Relaxed structures: P-3m1 Ni2In3(0001) on F-43m GaP(111)B

3 cells of Ni2In3(0001) on 4 of GaP(111)B, with [01-10] along [10-1]; the film is strained by +1.4% and +1.4% in the plane and −0.4% along its normal. The learned potential PET-MAD placed the film on the substrate, for up to three pairs of terminations. DFT then relaxed up to 6 Å on each side of the interface, with the rest of the substrate held and the rest of the film rigid, and the same atoms of each slab alone.

The interface (32 Ga, 27 In, 18 Ni and 32 P atoms), relaxed in r2SCAN+rVV10:
109
Lattice="7.6854 0 0 -3.8427 6.6558 0 0 0 51.84" pbc="T T F"
Ga 1.921 1.27 6.54
Ga 0.139 4.359 6.538
Ga 3.709 4.362 6.538
P -0.211 2.099 6.641
P 4.053 2.099 6.64
P 1.922 5.79 6.642
P -1.918 5.549 6.709
Ga -0.006 2.216 9.031
Ga 3.852 2.216 9.032
Ga 1.924 5.557 9.033
Ga -1.919 5.549 9.12
P 1.923 3.329 9.846
P 3.851 0.005 9.858
P 7.681 0.006 9.858
P 5.765 3.322 9.858
Ga 0 0 12.201
Ga 3.843 0 12.201
Ga -1.921 3.328 12.201
Ga 1.921 3.328 12.201
P 1.921 1.109 12.986
P 5.764 1.109 12.986
P 0 4.437 12.986
P 3.843 4.437 12.986
Ga 1.921 1.109 15.339
Ga 5.764 1.109 15.339
Ga 0 4.437 15.339
Ga 3.843 4.437 15.339
P 0 2.219 16.123
P 3.843 2.219 16.123
P -1.921 5.546 16.123
P 1.921 5.546 16.123
Ga 0 2.219 18.477
Ga 3.843 2.219 18.477
Ga -1.921 5.546 18.477
Ga 1.921 5.546 18.477
P 0 0 19.261
P 3.843 0 19.261
P -1.921 3.328 19.261
P 1.921 3.328 19.261
Ga 0 0 21.614
Ga 3.843 0 21.614
Ga -1.921 3.328 21.614
Ga 1.921 3.328 21.614
P 1.921 1.109 22.398
P 5.764 1.109 22.398
P 0 4.437 22.398
P 3.843 4.437 22.398
Ga 5.764 1.108 24.733
Ga 1.951 1.103 24.756
Ga -0.02 4.414 24.756
Ga 3.832 4.464 24.756
P 0.01 2.177 25.52
P 3.873 2.247 25.521
P 1.881 5.557 25.521
P -1.922 5.545 25.56
Ga 0.005 2.145 27.87
Ga 3.904 2.257 27.871
Ga -1.923 5.544 27.928
Ga 1.857 5.579 27.871
P 1.923 3.327 28.538
P 3.79 0.087 28.726
P -1.817 3.325 28.728
P 3.792 6.566 28.73
Ga 1.924 3.32 30.867
In 3.328 0.848 31.161
In -0.921 3.346 31.162
In 3.359 5.774 31.164
Ni 0.792 1.359 32.291
Ni 4.187 3.325 32.291
Ni 0.784 5.289 32.294
In 5.762 1.104 32.94
In -1.924 5.54 32.98
In 1.92 3.325 33.607
Ni 3.215 1.082 33.785
Ni -0.669 3.315 33.785
Ni 3.21 5.569 33.789
In 0.585 1.024 34.893
In 4.578 3.316 34.893
In 0.594 5.628 34.894
In 3.198 1.102 36.428
In -0.645 3.321 36.428
In 3.198 5.539 36.428
Ni 0.637 1.102 37.548
Ni 4.48 3.32 37.548
Ni 0.637 5.539 37.548
In 5.76 1.102 38.283
In 1.917 3.32 38.283
In -1.925 5.539 38.283
Ni 3.199 1.102 39.021
Ni -0.644 3.321 39.021
Ni 3.199 5.539 39.021
In 0.636 1.103 40.141
In 4.479 3.321 40.141
In 0.637 5.54 40.141
In 3.2 1.1 41.675
In -0.643 3.319 41.675
In 3.2 5.538 41.675
Ni 0.639 1.098 42.717
Ni 4.482 3.317 42.717
Ni 0.639 5.535 42.717
In 5.764 1.098 43.57
In 1.922 3.316 43.57
In -1.921 5.535 43.57
Ni 3.208 1.098 44.259
Ni -0.635 3.317 44.259
Ni 3.208 5.536 44.259
In 0.646 1.101 45.34
In 4.489 3.32 45.34
In 0.646 5.538 45.34

The strained slab of P-3m1 Ni2In3(0001) alone (27 In and 18 Ni atoms), relaxed in r2SCAN+rVV10:
45
Lattice="7.6854 0 0 -3.8427 6.6558 0 0 0 28" pbc="T T F"
In 3.205 1.109 6.942
In -0.637 3.328 6.942
In 3.205 5.547 6.942
Ni 0.642 1.109 7.989
Ni 4.485 3.327 7.989
Ni 0.642 5.546 7.989
In 5.765 1.107 8.707
In 1.922 3.326 8.707
In -1.92 5.544 8.707
Ni 3.203 1.107 9.558
Ni -0.64 3.326 9.558
Ni 3.203 5.544 9.558
In 0.641 1.108 10.586
In 4.483 3.326 10.586
In 0.641 5.545 10.586
In 3.199 1.104 12.143
In -0.644 3.323 12.143
In 3.199 5.542 12.143
Ni 0.638 1.104 13.262
Ni 4.481 3.323 13.262
Ni 0.638 5.541 13.262
In 5.761 1.104 13.998
In 1.918 3.322 13.998
In -1.925 5.541 13.998
Ni 3.199 1.104 14.736
Ni -0.643 3.323 14.736
Ni 3.199 5.541 14.736
In 0.637 1.105 15.856
In 4.48 3.323 15.856
In 0.637 5.542 15.856
In 3.2 1.103 17.39
In -0.642 3.321 17.39
In 3.2 5.54 17.39
Ni 0.64 1.1 18.432
Ni 4.483 3.319 18.432
Ni 0.64 5.537 18.432
In 5.765 1.1 19.285
In 1.922 3.318 19.285
In -1.921 5.537 19.285
Ni 3.209 1.101 19.974
Ni -0.634 3.319 19.974
Ni 3.209 5.538 19.974
In 0.647 1.103 21.054
In 4.49 3.322 21.054
In 0.647 5.54 21.054

The interface (32 Ga, 27 In, 18 Ni and 32 P atoms), relaxed in r2SCAN+rVV10:
109
Lattice="7.6854 0 0 -3.8427 6.6558 0 0 0 53.76" pbc="T T F"
P 3.844 4.443 6.65
Ga 3.846 2.469 8.166
Ga -2.137 5.426 8.172
Ga 2.137 5.429 8.17
P 3.84 0.002 8.636
Ga 0.003 2.227 8.965
P 1.94 3.34 9.259
P 5.75 3.339 9.263
P 3.843 6.647 9.259
Ga 3.841 0.005 11.184
Ga -0.001 0.017 11.596
Ga -1.903 3.321 11.598
Ga 1.908 3.322 11.597
P 1.972 1.081 12.255
P 5.71 1.078 12.255
P 3.844 4.438 12.3
P 0.001 4.501 12.255
Ga 1.921 1.109 14.621
Ga 5.764 1.109 14.621
Ga 0 4.437 14.621
Ga 3.843 4.437 14.621
P 0 2.219 15.405
P 3.843 2.219 15.405
P -1.921 5.546 15.405
P 1.921 5.546 15.405
Ga 0 2.219 17.758
Ga 3.843 2.219 17.758
Ga -1.921 5.546 17.758
Ga 1.921 5.546 17.758
P 0 0 18.543
P 3.843 0 18.543
P -1.921 3.328 18.543
P 1.921 3.328 18.543
Ga 0 0 20.896
Ga 3.843 0 20.896
Ga -1.921 3.328 20.896
Ga 1.921 3.328 20.896
P 1.921 1.109 21.68
P 5.764 1.109 21.68
P 0 4.437 21.68
P 3.843 4.437 21.68
Ga 1.921 1.109 24.033
Ga 5.764 1.109 24.033
Ga 0 4.437 24.033
Ga 3.843 4.437 24.033
P 0 2.219 24.818
P 3.843 2.219 24.818
P -1.921 5.546 24.818
P 1.921 5.546 24.818
Ga 0.049 2.197 27.138
Ga 3.816 2.2 27.204
Ga 1.893 5.547 27.15
Ga -1.897 5.561 27.207
P -1.874 3.29 27.872
P 3.814 6.643 27.917
P 1.898 3.361 27.973
P 0.031 6.649 28.088
Ga 5.747 3.151 30.171
Ga 0 0.029 30.256
Ga 1.794 3.462 30.363
Ga 3.963 0.041 30.52
P 1.925 1.177 30.883
P 3.916 4.405 30.883
P 5.915 1.176 31.467
In 0.437 4.929 32.643
In 0.982 1.274 33.168
In 4.59 3.633 33.151
Ni 5.991 1.341 33.702
Ni 2.026 3.474 34.296
Ni -1.696 5.614 34.278
In 3.459 1.192 34.776
In 3.298 5.724 34.785
In -0.512 3.379 35.033
Ni 0.786 5.626 35.488
Ni 0.814 1.181 35.656
Ni 4.61 3.42 35.652
In 5.889 1.151 36.643
In 2.104 3.414 36.779
In -1.777 5.66 36.77
In 0.793 1.192 38.252
In 4.635 3.41 38.252
In 0.793 5.629 38.252
Ni 5.917 1.192 39.371
Ni 2.074 3.41 39.371
Ni -1.768 5.629 39.371
In 3.354 1.191 40.107
In -0.488 3.41 40.107
In 3.354 5.629 40.107
Ni 0.793 1.192 40.844
Ni 4.636 3.41 40.844
Ni 0.793 5.629 40.844
In 5.916 1.192 41.964
In 2.074 3.411 41.964
In -1.769 5.63 41.964
In 0.794 1.19 43.499
In 4.637 3.409 43.499
In 0.794 5.627 43.499
Ni 5.919 1.188 44.54
Ni 2.076 3.406 44.54
Ni -1.766 5.625 44.54
In 3.359 1.187 45.394
In -0.484 3.406 45.394
In 3.359 5.625 45.394
Ni 0.802 1.188 46.083
Ni 4.645 3.407 46.083
Ni 0.803 5.625 46.083
In 5.926 1.191 47.163
In 2.083 3.409 47.163
In -1.759 5.628 47.163
